Relaxed point defects in LiSi2Cu3O6 (C2/m)

Each is one defect in a periodic cell, named by the atoms that it adds and removes. Nearby atoms may have rearranged, and its site needn't be the most stable one. Unless it was free, the lattice is the bulk crystal's, which may come from another functional.

O in place of one Li atom (Cu24Li7O49Si16, charge -3), loosely relaxed in r2SCAN:
96
Lattice="-7.9489 0 -5.6297 1.6059 -8.2693 -5.6229 -1.6059 -8.2693 5.6229" pbc="T T T"
Cu -7.133 -12.381 -8.423
Cu -7.148 -9.684 -8.421
Cu -4.768 -8.272 -8.407
Cu -7.149 -6.858 -8.422
Cu -7.134 -4.166 -8.422
O -7.334 -12.37 -6.556
O -7.07 -9.787 -6.559
O -4.954 -8.271 -6.551
O -0.27 -8.271 -6.554
O -7.07 -6.757 -6.559
O -7.336 -4.173 -6.555
O -4.688 -10.879 -6.534
O -2.312 -9.804 -6.542
O -2.312 -6.739 -6.542
O -4.689 -5.661 -6.534
Si -7.951 -13.809 -5.588
Li -5.577 -12.414 -5.595
Si -3.174 -11.021 -5.601
Si -5.582 -9.648 -5.597
Si -0.76 -9.626 -5.605
Li -3.167 -8.271 -5.607
Si -5.583 -6.894 -5.596
Si -0.762 -6.916 -5.604
Si -3.174 -5.523 -5.601
Li -5.577 -4.127 -5.594
Si -7.949 -2.73 -5.588
Li -7.996 -8.271 -5.437
O -6.449 -10.876 -4.659
O -1.678 -10.88 -4.662
O -4.069 -9.789 -4.652
O -4.07 -6.753 -4.651
O -6.45 -5.665 -4.659
O -1.678 -5.664 -4.661
O -6.439 -13.91 -4.589
O -3.79 -12.397 -4.645
O 0.692 -9.824 -4.63
O -6.191 -8.271 -4.643
O -1.418 -8.273 -4.617
O 0.692 -6.718 -4.632
O -3.79 -4.146 -4.646
O -6.437 -2.635 -4.588
Cu -3.923 -15.169 -2.789
Cu -6.358 -13.814 -2.758
Cu -1.577 -13.843 -2.799
Cu -3.986 -12.422 -2.791
Cu -6.393 -11.007 -2.785
Cu -1.597 -11.008 -2.819
Cu -8.707 -9.996 -2.788
Cu -4.015 -9.693 -2.798
Cu -6.517 -8.271 -2.789
Cu -1.579 -8.271 -2.78
Cu -4.017 -6.849 -2.797
Cu -8.709 -6.543 -2.787
Cu -6.397 -5.535 -2.784
Cu -1.599 -5.536 -2.817
Cu -3.985 -4.121 -2.791
Cu -6.357 -2.73 -2.757
Cu -1.576 -2.697 -2.8
Cu -3.923 -1.374 -2.789
O -1.534 -10.901 -0.98
O -3.9 -9.81 -0.951
O -3.901 -6.732 -0.951
O -1.534 -5.643 -0.979
O -1.511 -13.942 -0.934
O -4.173 -12.415 -0.935
O -6.266 -10.891 -0.918
O -8.611 -9.937 -0.898
O -6.576 -8.27 -0.918
O -1.753 -8.272 -0.938
O -8.615 -6.606 -0.896
O -6.268 -5.65 -0.917
O -4.171 -4.129 -0.935
O -1.508 -2.599 -0.936
Li -2.388 -12.421 0.004
Si -4.789 -11.027 0.017
Si -0.018 -11.045 -0.003
Si -2.397 -9.653 0.011
Si -7.203 -9.643 0.04
Li -4.803 -8.271 -0.001
Si -7.204 -6.899 0.04
Si -2.398 -6.89 0.011
Si -4.79 -5.516 0.018
Si -0.019 -5.498 -0.003
Li -2.388 -4.12 0.004
O -0.898 -9.888 0.917
O -3.066 -8.27 0.897
O -0.9 -6.653 0.921
O -0.63 -12.431 0.957
O -3.286 -10.891 0.953
O -5.665 -9.809 0.969
O -7.749 -8.271 1.013
O -5.665 -6.733 0.97
O -3.286 -5.653 0.953
O -0.631 -4.109 0.954
Cu -3.24 -8.268 2.821
O -1.339 -8.269 2.863

O in place of one Cu atom (Cu23Li8O49Si16, charge -3), loosely relaxed in r2SCAN:
96
Lattice="-7.9489 0 -5.6297 1.6059 -8.2693 -5.6229 -1.6059 -8.2693 5.6229" pbc="T T T"
O -7.001 -5.8 -8.454
Cu -4.783 -8.24 -8.414
O -0.233 -8.324 -6.668
O -7.32 -12.41 -6.609
O -4.685 -10.9 -6.562
O -7.058 -9.799 -6.581
O -2.312 -9.83 -6.586
O -2.311 -6.767 -6.604
O -4.946 -8.292 -6.549
O -4.679 -5.684 -6.524
O -7.313 -4.082 -6.503
O -7.074 -6.83 -6.334
Si -0.795 -9.661 -5.652
Si -0.769 -6.899 -5.69
Li -5.591 -12.427 -5.603
Si -3.177 -11.05 -5.628
Si -5.56 -9.657 -5.609
Li -7.946 -8.269 -5.606
Li -3.178 -8.279 -5.632
Si -5.584 -6.895 -5.579
Si -7.911 -5.541 -5.629
Si -3.168 -5.541 -5.617
Li -5.562 -4.146 -5.622
Si -7.952 -2.765 -5.603
O 0.711 -6.839 -4.919
O -6.466 -13.94 -4.704
O -3.79 -12.422 -4.675
O -6.451 -10.89 -4.684
O -1.667 -10.905 -4.698
O -4.043 -9.83 -4.672
O 0.705 -9.8 -4.679
O -1.41 -8.3 -4.714
O -1.653 -5.696 -4.721
O -3.766 -4.139 -4.658
O -6.123 -8.321 -4.595
O -4.039 -6.769 -4.648
O -6.406 -5.6 -4.583
O -6.445 -2.58 -4.639
Cu -1.607 -13.789 -2.87
Cu -1.588 -8.261 -2.852
Cu -1.049 -5.731 -2.87
Cu -4.077 -15.091 -2.825
Cu -6.659 -13.91 -2.779
Cu -4.063 -12.442 -2.824
Cu -8.739 -12.216 -2.816
Cu -6.415 -11.04 -2.81
Cu -1.59 -10.984 -2.843
Cu -3.979 -9.715 -2.819
Cu 0.798 -9.695 -2.815
Cu -6.35 -8.308 -2.772
Cu -3.904 -6.84 -2.811
Cu -6.347 -5.521 -2.77
Cu -3.945 -4.147 -2.811
Cu -1.526 -2.759 -2.825
Cu -6.37 -2.704 -2.793
Cu -3.981 -1.435 -2.817
O -1.55 -13.875 -1.056
O -4.179 -12.41 -0.96
O -1.512 -10.848 -0.998
O -3.907 -9.801 -0.964
O -1.778 -8.267 -0.988
O -8.633 -6.743 -0.996
O -3.889 -6.746 -0.963
O -4.168 -4.149 -0.964
O -1.508 -2.624 -0.951
O -6.29 -10.879 -0.938
O -8.674 -9.776 -0.927
O -6.546 -8.275 -0.933
O -6.273 -5.663 -0.939
O -1.468 -5.678 -0.944
Si -0.05 -13.811 0.014
Li -2.394 -12.416 -0.024
Si -4.779 -11.038 -0.003
Si -0.008 -11.035 -0.034
Si -7.177 -9.643 0.016
Si -2.386 -9.641 -0.03
Li -4.779 -8.27 -0.008
Si -7.189 -6.881 0.007
Si -2.364 -6.879 -0.029
Si -4.778 -5.527 -0.008
Li -2.363 -4.161 -0.048
O -0.655 -12.348 0.869
O -3.268 -10.873 0.929
O -0.888 -9.773 0.912
O -3.015 -8.27 0.914
O -5.663 -6.751 0.941
O -3.282 -5.659 0.918
O -5.656 -9.8 0.95
O -7.782 -8.265 0.969
O -0.932 -6.743 0.996
O -0.638 -4.141 0.98
Cu -0.808 -9.717 2.808
Cu -3.22 -8.304 2.754
Cu -0.811 -6.885 2.815
Cu -0.81 -4.147 2.812
Li -1.616 -8.27 5.597

O in place of one Cu atom (Cu23Li8O49Si16, charge -2, atomic moments summing to 0.9 μB), loosely relaxed in r2SCAN:
96
Lattice="-7.9489 0 -5.6297 1.6059 -8.2693 -5.6229 -1.6059 -8.2693 5.6229" pbc="T T T"
Cu -4.76 -8.274 -8.42
O -7.321 -12.404 -6.605
O -4.68 -10.887 -6.569
O -7.06 -9.797 -6.58
O -2.297 -9.812 -6.585
O -4.952 -8.278 -6.561
O -0.202 -8.297 -6.643
O -2.299 -6.754 -6.597
O -4.69 -5.675 -6.547
O -7.319 -4.114 -6.537
O -7.07 -6.772 -6.382
Si -0.761 -6.883 -5.673
Li -5.577 -12.416 -5.596
Si -3.172 -11.035 -5.63
Si -5.56 -9.647 -5.616
Si -0.782 -9.647 -5.644
Li -7.94 -8.258 -5.632
Li -3.172 -8.269 -5.63
Si -5.582 -6.884 -5.585
Si -7.925 -5.53 -5.6
Si -3.171 -5.527 -5.63
Li -5.561 -4.139 -5.618
Si -7.948 -2.762 -5.624
O 0.727 -6.773 -4.875
O -6.467 -13.938 -4.697
O -3.785 -12.408 -4.673
O -6.447 -10.884 -4.678
O -1.663 -10.886 -4.692
O -4.046 -9.812 -4.675
O 0.718 -9.797 -4.679
O -1.391 -8.278 -4.699
O -4.043 -6.753 -4.662
O -1.654 -5.675 -4.713
O -3.773 -4.137 -4.67
O -6.445 -2.592 -4.658
O -6.141 -8.298 -4.616
O -6.412 -5.603 -4.583
Cu -1.607 -13.792 -2.87
Cu -4.035 -15.101 -2.821
Cu -6.633 -13.953 -2.795
Cu -4.012 -12.419 -2.823
Cu -6.4 -11.017 -2.812
Cu -1.584 -10.976 -2.833
Cu -3.971 -9.702 -2.818
Cu 0.803 -9.703 -2.815
Cu -6.352 -8.289 -2.784
Cu -1.581 -8.272 -2.838
Cu -3.913 -6.831 -2.815
O 0.793 -6.139 -2.814
Cu -1.316 -5.683 -2.841
Cu -6.343 -5.523 -2.767
Cu -3.932 -4.152 -2.814
Cu 0.804 -4.14 -2.814
Cu -6.365 -2.708 -2.805
Cu -1.55 -2.75 -2.825
Cu -3.977 -1.434 -2.819
O -1.538 -13.871 -1.054
O -4.176 -12.406 -0.968
O -1.504 -10.862 -0.978
O -3.898 -9.799 -0.96
O -1.773 -8.269 -0.975
O -8.634 -6.742 -1.001
O -3.892 -6.745 -0.959
O -4.165 -4.139 -0.964
O -1.502 -2.615 -0.959
O -6.287 -10.877 -0.947
O -8.67 -9.787 -0.944
O -6.546 -8.27 -0.94
O -6.276 -5.657 -0.934
O -1.483 -5.668 -0.938
Li -0.009 -16.527 -0.004
Si -0.026 -13.801 -0.035
Li -2.389 -12.409 -0.019
Si -4.777 -11.034 -0.007
Si -0.002 -11.031 -0.013
Si -7.171 -9.644 0.006
Si -2.383 -9.645 -0.019
Li -4.778 -8.269 -0.007
Si -7.182 -6.882 0.008
Si -2.372 -6.882 -0.021
Si -4.778 -5.517 -0.007
Li -2.372 -4.147 -0.042
O -0.629 -12.383 0.901
O -3.268 -10.877 0.933
O -5.657 -9.799 0.946
O -0.885 -9.788 0.932
O -3.009 -8.27 0.926
O -5.663 -6.745 0.946
O -3.281 -5.657 0.92
O -7.782 -8.269 0.962
O -0.921 -6.742 0.988
O -0.629 -4.134 0.969
Cu -0.803 -9.755 2.809
Cu -3.204 -8.289 2.77
Cu -0.803 -6.878 2.809
Cu -0.803 -4.132 2.809

O in place of one Si atom (Cu24Li8O49Si15, charge -2), loosely relaxed in r2SCAN:
96
Lattice="-7.9489 0 -5.6297 1.6059 -8.2693 -5.6229 -1.6059 -8.2693 5.6229" pbc="T T T"
Cu -4.749 -8.282 -8.462
Cu -7.117 -4.043 -8.336
O -7.436 -12.28 -6.601
O -4.693 -10.887 -6.568
O -7.073 -9.765 -6.571
O -2.3 -9.827 -6.571
O -4.953 -8.272 -6.601
O -0.218 -8.297 -6.597
O -2.313 -6.763 -6.586
O -7.058 -6.717 -6.604
O -4.684 -5.658 -6.586
O -7.323 -4.138 -6.519
Li -3.209 -8.297 -5.653
Li -5.739 -12.511 -5.594
Si -3.197 -11.047 -5.615
Si -5.581 -9.652 -5.629
Si -0.792 -9.677 -5.624
Si -0.849 -6.957 -5.597
Si -5.566 -6.895 -5.641
Si -3.185 -5.515 -5.634
Li -5.555 -4.141 -5.6
Si -7.938 -2.744 -5.596
O -3.783 -12.408 -4.658
O -1.677 -10.893 -4.661
O -6.444 -10.837 -4.665
O -4.063 -9.798 -4.676
O 0.708 -9.793 -4.662
O -6.174 -8.256 -4.676
O -1.478 -8.325 -4.682
O 0.578 -6.9 -4.663
O -4.065 -6.753 -4.691
O -6.448 -5.673 -4.676
O -1.706 -5.696 -4.672
O -3.776 -4.155 -4.659
O -6.441 -2.627 -4.651
O -6.282 -14.033 -4.632
Cu -8.663 -6.885 -2.894
Cu 0.808 -6.764 -2.86
Cu -3.957 -15.122 -2.841
Cu -6.327 -13.893 -2.848
Cu -1.539 -13.848 -2.849
Cu -3.984 -12.411 -2.806
Cu 0.737 -12.387 -2.773
Cu -6.361 -10.997 -2.805
Cu -1.607 -10.958 -2.787
Cu -4.003 -9.694 -2.809
Cu 0.792 -9.689 -2.798
Cu -6.321 -8.306 -2.794
Cu -1.63 -8.268 -2.832
Cu -3.982 -6.849 -2.831
Cu -6.354 -5.564 -2.813
Cu -1.585 -5.539 -2.823
Cu -3.972 -4.145 -2.805
Cu -6.37 -2.729 -2.799
Cu -1.56 -2.708 -2.803
Cu -3.973 -1.461 -2.803
O -8.405 -7.079 -1.165
O -1.685 -13.929 -0.998
O -1.802 -8.223 -0.995
O -3.871 -6.71 -0.983
O -6.243 -5.661 -0.967
O -1.498 -5.619 -0.971
O -4.163 -4.129 -0.953
O -4.147 -12.414 -0.943
O -6.268 -10.933 -0.934
O -1.543 -10.815 -0.926
O -8.65 -9.84 -0.95
O -3.899 -9.793 -0.949
O -6.387 -8.376 -0.928
O -1.5 -2.622 -0.937
O -0.423 -13.796 -0.227
Li -9.516 -8.159 -0.097
Li -0.002 -8.234 -0.062
Si -4.761 -11.032 0.008
Si -7.132 -9.66 -0.01
Si -2.391 -9.602 0.006
Li -4.761 -8.277 0.013
Si -7.195 -6.902 -0.032
Si -2.394 -6.86 -0.035
Si -4.791 -5.522 -0.004
Si -0.003 -5.5 0.007
Li -2.391 -4.126 0.004
Si -0.06 -10.998 0.092
Li -2.301 -12.401 0.161
O -0.893 -9.585 0.924
O -7.743 -8.33 0.943
O -3.025 -8.223 0.931
O -5.568 -6.785 0.925
O -0.891 -6.722 0.906
O -3.25 -5.636 0.921
O -3.284 -10.84 0.967
O -5.649 -9.849 0.977
O -0.624 -4.131 0.99
O -0.777 -11.986 1.202
Cu -0.809 -9.617 2.808
Cu -3.202 -8.263 2.794

O in place of one Si atom (Cu24Li8O49Si15, charge -4), loosely relaxed in r2SCAN:
96
Lattice="-7.9489 0 -5.6297 1.6059 -8.2693 -5.6229 -1.6059 -8.2693 5.6229" pbc="T T T"
Cu -6.85 -12.164 -8.425
Cu -7.119 -9.588 -8.424
Cu -4.71 -8.235 -8.422
O -7.254 -12.199 -6.692
O -4.659 -10.862 -6.567
O -2.289 -9.842 -6.561
O -7.055 -9.689 -6.556
O -0.223 -8.305 -6.553
O -7.05 -6.728 -6.556
O -7.304 -4.133 -6.574
O -4.939 -8.258 -6.55
O -2.417 -6.837 -6.457
O -4.705 -5.652 -6.531
Li -5.733 -12.522 -5.595
Si -7.946 -11.099 -5.623
Si -3.182 -11.059 -5.602
Si -5.577 -9.652 -5.617
Si -0.792 -9.665 -5.602
Li -7.944 -8.267 -5.615
Li -3.209 -8.309 -5.586
Si -5.57 -6.893 -5.596
Si -7.927 -5.499 -5.617
Si -3.199 -5.535 -5.583
Li -5.554 -4.128 -5.611
Si -7.924 -2.73 -5.628
Si -0.84 -6.942 -5.519
O -6.422 -10.851 -4.67
O -1.655 -10.916 -4.664
O -4.055 -9.812 -4.654
O 0.721 -9.807 -4.662
O -6.422 -2.607 -4.669
O -6.231 -13.993 -4.559
O -3.755 -12.417 -4.645
O -1.516 -8.371 -4.642
O -6.172 -8.26 -4.636
O 0.511 -6.911 -4.556
O -4.115 -6.742 -4.623
O -6.45 -5.653 -4.643
O -1.769 -5.69 -4.59
O -3.82 -4.137 -4.624
Cu -0.731 -13.416 -2.919
Cu -3.984 -15.2 -2.761
Cu -6.304 -13.878 -2.786
Cu -8.704 -12.355 -2.809
Cu -3.961 -12.443 -2.769
Cu -6.32 -11.029 -2.81
Cu -1.563 -10.968 -2.793
Cu -8.734 -9.658 -2.82
Cu -3.968 -9.738 -2.788
Cu -6.321 -8.307 -2.773
Cu -1.608 -8.303 -2.792
Cu -8.611 -6.919 -2.822
Cu -3.993 -6.881 -2.792
Cu 0.768 -6.834 -2.794
Cu -6.341 -5.561 -2.773
Cu -1.583 -5.539 -2.778
Cu -3.984 -4.137 -2.784
Cu -1.55 -2.711 -2.795
Cu -6.293 -2.649 -2.805
Cu -3.953 -1.402 -2.791
O -2.42 -13.912 -2.278
O -8.491 -6.924 -1.052
O -8.646 -9.813 -0.955
O -3.867 -6.775 -0.968
O -1.783 -13.983 -0.902
O -4.186 -12.419 -0.891
O -6.266 -10.902 -0.931
O -1.519 -10.841 -0.938
O -3.881 -9.806 -0.921
O -6.432 -8.337 -0.919
O -1.771 -8.245 -0.945
O -6.217 -5.669 -0.925
O -1.463 -5.647 -0.943
O -4.154 -4.143 -0.947
O -1.488 -2.622 -0.937
Li -0.014 -16.295 0.01
Si -4.764 -11.046 0.028
Si -7.138 -9.636 -0.002
Si -2.363 -9.642 0.029
Li -4.757 -8.278 0.031
Si -7.202 -6.863 0.025
Si -2.383 -6.879 0.007
Si -4.751 -5.548 0.045
Li -2.385 -4.142 -0.016
Li -2.268 -12.474 0.127
O -0.877 -9.697 0.949
O -3.212 -5.653 0.88
O -3.269 -10.872 0.98
O -5.64 -9.829 0.979
O -7.757 -8.316 0.963
O -2.992 -8.256 0.976
O -5.562 -6.807 0.962
O -0.862 -6.727 0.956
O -0.569 -4.111 0.963
O -0.674 -12.203 1.051
Cu -3.19 -8.246 2.843

O in place of one Si atom (Cu24Li8O49Si15, charge -1, atomic moments summing to 0.8 μB), loosely relaxed in r2SCAN:
96
Lattice="-7.9489 0 -5.6297 1.6059 -8.2693 -5.6229 -1.6059 -8.2693 5.6229" pbc="T T T"
Cu -7.148 -9.65 -8.43
Cu -4.756 -8.275 -8.442
O -7.262 -12.123 -6.706
O -4.69 -10.869 -6.577
O -2.301 -9.84 -6.59
O -7.07 -9.683 -6.561
O -4.938 -8.251 -6.582
O -0.222 -8.297 -6.562
O -7.051 -6.719 -6.566
O -2.293 -6.748 -6.572
O -4.679 -5.652 -6.582
O -7.32 -4.133 -6.576
Li -3.212 -8.299 -5.665
Li -7.952 -16.432 -5.606
Li -5.704 -12.484 -5.59
Si -3.199 -11.049 -5.628
Si -0.809 -9.692 -5.624
Si -5.573 -9.634 -5.627
Si -5.558 -6.881 -5.617
Si -7.941 -5.497 -5.628
Si -3.173 -5.509 -5.635
Li -5.557 -4.129 -5.621
Si -7.945 -2.745 -5.631
Si -0.844 -6.993 -5.511
O -3.79 -12.417 -4.668
O -1.68 -10.924 -4.678
O -6.441 -10.826 -4.671
O -4.059 -9.802 -4.678
O 0.692 -9.82 -4.667
O -1.552 -8.368 -4.679
O -6.156 -8.24 -4.65
O -4.057 -6.735 -4.679
O -1.7 -5.686 -4.659
O -6.441 -5.647 -4.661
O -3.778 -4.142 -4.669
O -6.45 -2.619 -4.669
O -6.281 -13.99 -4.606
O 0.503 -7.007 -4.529
Cu -8.659 -6.911 -2.858
Cu -3.946 -15.117 -2.822
Cu -6.314 -13.904 -2.831
Cu -1.568 -13.837 -2.843
Cu -3.979 -12.413 -2.817
Cu -8.72 -12.339 -2.799
Cu 0.798 -12.293 -2.845
Cu -6.366 -10.973 -2.819
Cu -1.599 -10.978 -2.808
Cu -3.983 -9.702 -2.815
Cu -6.331 -8.284 -2.79
Cu -1.64 -8.302 -2.817
Cu 0.741 -6.861 -2.776
Cu -3.973 -6.846 -2.823
Cu -6.36 -5.566 -2.801
Cu -1.583 -5.552 -2.811
Cu -3.984 -4.141 -2.817
Cu -6.378 -2.704 -2.809
Cu -1.574 -2.702 -2.815
Cu -3.98 -1.46 -2.816
O -8.501 -6.991 -1.088
O -1.618 -13.957 -0.986
O -4.143 -12.408 -0.956
O -6.275 -10.908 -0.953
O -8.664 -9.814 -0.961
O -3.9 -9.789 -0.953
O -1.789 -8.239 -0.968
O -3.873 -6.728 -0.974
O -6.26 -5.681 -0.955
O -1.491 -5.647 -0.962
O -4.18 -4.146 -0.967
O -1.504 -2.623 -0.96
O -1.529 -10.826 -0.95
O -6.465 -8.327 -0.933
O -0.373 -13.786 -0.373
Si -4.767 -11.026 -0.004
Si -0.016 -11.002 0.021
Si -7.156 -9.655 -0.007
Si -2.389 -9.619 0.005
Li -4.771 -8.275 0.002
Li -0.001 -8.233 -0.001
Si -7.197 -6.887 0.016
Si -2.389 -6.877 -0.013
Si -4.789 -5.53 -0.003
Li -2.397 -4.14 -0.024
Li -2.328 -12.391 0.124
O -0.891 -9.664 0.937
O -5.573 -6.793 0.941
O -0.886 -6.719 0.937
O -3.253 -5.642 0.929
O -0.621 -4.133 0.941
O -3.281 -10.851 0.958
O -5.66 -9.834 0.958
O -7.76 -8.316 0.961
O -3.016 -8.241 0.959
O -0.711 -12.134 1.067
Cu -0.809 -9.66 2.804
Cu -3.217 -8.266 2.824

O in place of one Si atom (Cu24Li8O49Si15, charge -3, atomic moments summing to 1 μB), loosely relaxed in r2SCAN:
96
Lattice="-7.9489 0 -5.6297 1.6059 -8.2693 -5.6229 -1.6059 -8.2693 5.6229" pbc="T T T"
Cu -6.878 -12.172 -8.439
Cu -7.121 -9.588 -8.425
Cu -4.73 -8.242 -8.421
O -7.289 -12.219 -6.709
O -4.66 -10.871 -6.566
O -2.288 -9.842 -6.555
O -7.054 -9.703 -6.56
O -0.224 -8.302 -6.558
O -7.044 -6.728 -6.56
O -7.303 -4.13 -6.575
O -4.936 -8.261 -6.55
O -2.414 -6.834 -6.463
O -4.703 -5.653 -6.531
Li -5.744 -12.526 -5.608
Si -3.183 -11.058 -5.596
Si -5.577 -9.657 -5.616
Si -0.787 -9.666 -5.602
Li -7.938 -8.271 -5.621
Li -3.21 -8.311 -5.577
Si -5.565 -6.894 -5.593
Si -7.918 -5.499 -5.621
Si -3.202 -5.531 -5.581
Li -5.552 -4.125 -5.609
Si -7.92 -2.727 -5.631
Si -0.834 -6.953 -5.517
O -6.427 -10.86 -4.676
O -1.65 -10.916 -4.659
O -4.056 -9.814 -4.651
O 0.724 -9.803 -4.661
O -6.423 -2.605 -4.665
O -6.225 -13.992 -4.554
O -3.751 -12.414 -4.633
O -1.51 -8.367 -4.641
O -6.168 -8.262 -4.636
O 0.524 -6.893 -4.577
O -4.106 -6.741 -4.613
O -6.446 -5.654 -4.641
O -1.751 -5.691 -4.609
O -3.809 -4.137 -4.623
Cu -0.78 -13.46 -2.92
Cu -6.314 -13.878 -2.784
Cu -8.708 -12.355 -2.814
Cu -4.008 -12.415 -2.772
Cu -6.338 -11.018 -2.811
Cu -1.571 -10.931 -2.795
Cu -8.729 -9.668 -2.823
Cu -3.978 -9.722 -2.785
Cu -6.311 -8.307 -2.769
Cu -1.61 -8.285 -2.79
Cu -8.59 -6.933 -2.823
Cu -3.988 -6.865 -2.772
Cu 0.772 -6.825 -2.806
Cu -6.332 -5.562 -2.77
Cu -1.573 -5.543 -2.786
Cu -3.976 -4.143 -2.779
Cu -6.298 -2.658 -2.803
Cu -1.545 -2.718 -2.798
Cu -3.95 -1.433 -2.786
Cu -4.032 -15.186 -2.744
O -2.426 -13.985 -2.31
O -8.495 -6.915 -1.053
O -1.805 -13.976 -0.964
O -8.641 -9.806 -0.955
O -4.182 -12.42 -0.899
O -6.265 -10.896 -0.93
O -1.525 -10.843 -0.946
O -3.884 -9.798 -0.921
O -6.432 -8.325 -0.912
O -1.771 -8.243 -0.944
O -3.855 -6.747 -0.935
O -6.212 -5.671 -0.919
O -1.459 -5.649 -0.943
O -4.149 -4.144 -0.936
O -1.485 -2.618 -0.939
Li -0.005 -16.307 0.012
Si -0.003 -11.101 0.005
Si -4.763 -11.041 0.027
Si -7.135 -9.634 0.002
Si -2.364 -9.641 0.028
Li -4.754 -8.274 0.042
Si -7.201 -6.861 0.024
Si -2.366 -6.878 0.014
Li -2.375 -4.134 -0.039
Li -2.279 -12.464 0.128
Si -4.752 -5.535 0.059
O -0.875 -9.701 0.942
O -3.185 -5.636 0.92
O -0.681 -12.213 1.043
O -3.269 -10.871 0.976
O -5.639 -9.827 0.986
O -7.75 -8.31 0.972
O -2.985 -8.252 0.98
O -5.548 -6.796 0.984
O -0.852 -6.727 0.962
O -0.572 -4.113 0.959
Cu -3.176 -8.282 2.842

Li in place of one O atom (Cu24Li9O47Si16, charge +1), loosely relaxed in r2SCAN:
96
Lattice="-7.9489 0 -5.6297 1.6059 -8.2693 -5.6229 -1.6059 -8.2693 5.6229" pbc="T T T"
Cu -7.137 -9.705 -8.429
Cu -4.739 -8.291 -8.406
Cu -7.143 -4.152 -8.428
Li -5.552 -12.443 -6.691
O -7.364 -12.423 -6.594
O -4.65 -10.871 -6.573
O -7.048 -9.828 -6.565
O -2.274 -9.81 -6.57
O -4.944 -8.285 -6.557
O -0.165 -8.282 -6.586
O -7.052 -6.761 -6.569
O -2.281 -6.732 -6.637
O -7.323 -4.15 -6.576
O -4.68 -5.68 -6.547
Li -3.157 -8.265 -5.663
Si -0.808 -6.906 -5.653
Si -3.139 -11.019 -5.611
Si -0.766 -9.653 -5.618
Si -5.554 -9.646 -5.603
Li -7.94 -8.284 -5.621
Si -5.553 -6.904 -5.596
Si -7.935 -5.531 -5.621
Si -3.159 -5.543 -5.635
Li -5.551 -4.156 -5.598
Si -7.942 -2.77 -5.624
O -1.647 -10.883 -4.664
O -4.054 -9.821 -4.658
O 0.731 -9.809 -4.66
O -1.401 -8.283 -4.676
O -4.043 -6.769 -4.654
O 0.708 -6.761 -4.669
O -1.668 -5.688 -4.676
O -3.779 -4.156 -4.653
O -6.441 -2.626 -4.666
O -6.474 -13.966 -4.628
O -3.728 -12.403 -4.617
O -6.452 -10.876 -4.641
O -6.17 -8.285 -4.64
O -6.44 -5.685 -4.648
Li -5.537 -12.425 -4.386
Cu -4.01 -15.049 -3.188
Cu -6.417 -13.97 -2.756
Cu -1.58 -13.872 -2.802
Cu 0.682 -12.421 -2.845
Cu -1.571 -10.969 -2.804
Cu -6.436 -10.874 -2.763
Cu -3.969 -9.708 -2.797
Cu -6.343 -8.274 -2.771
Cu -1.583 -8.278 -2.817
Cu -8.727 -6.866 -2.804
Cu -3.948 -6.877 -2.786
Cu 0.782 -6.875 -2.804
Cu -6.282 -5.681 -2.787
Cu -1.581 -5.585 -2.814
Cu -3.969 -4.16 -2.803
Cu -1.577 -2.722 -2.803
Cu -6.304 -2.648 -2.826
Cu -3.948 -1.405 -2.801
Cu -3.789 -12.438 -2.736
O -1.502 -13.944 -0.953
O -1.769 -8.288 -0.958
O -1.493 -5.69 -0.951
O -4.154 -12.41 -0.932
O -6.28 -10.885 -0.928
O -1.503 -10.89 -0.943
O -8.654 -9.804 -0.948
O -3.891 -9.812 -0.939
O -6.518 -8.27 -0.893
O -3.901 -6.77 -0.901
O -8.65 -6.742 -0.94
O -4.168 -4.148 -0.946
O -1.489 -2.614 -0.949
O -6.232 -5.74 -0.849
Si -0.029 -13.809 0.013
Li -2.392 -12.421 0.029
Si -4.771 -11.048 0.022
Si -0.013 -11.033 0.013
Si -7.159 -9.674 0.023
Si -2.388 -9.663 0.008
Li -4.752 -8.311 0.032
Si -2.361 -6.917 0.009
Si -4.718 -5.513 0.047
Li -2.362 -4.139 -0.023
Li -0.011 -0.015 0.001
Si -7.188 -6.934 0.059
O -0.603 -12.417 0.97
O -3.267 -10.886 0.968
O -5.658 -9.816 0.976
O -0.883 -9.81 0.962
O -7.802 -8.304 0.984
O -2.986 -8.282 0.966
O -0.869 -6.76 0.963
O -3.224 -5.663 0.966
O -0.613 -4.151 0.954
Cu -0.821 -9.688 2.824
Cu -3.215 -8.277 2.809
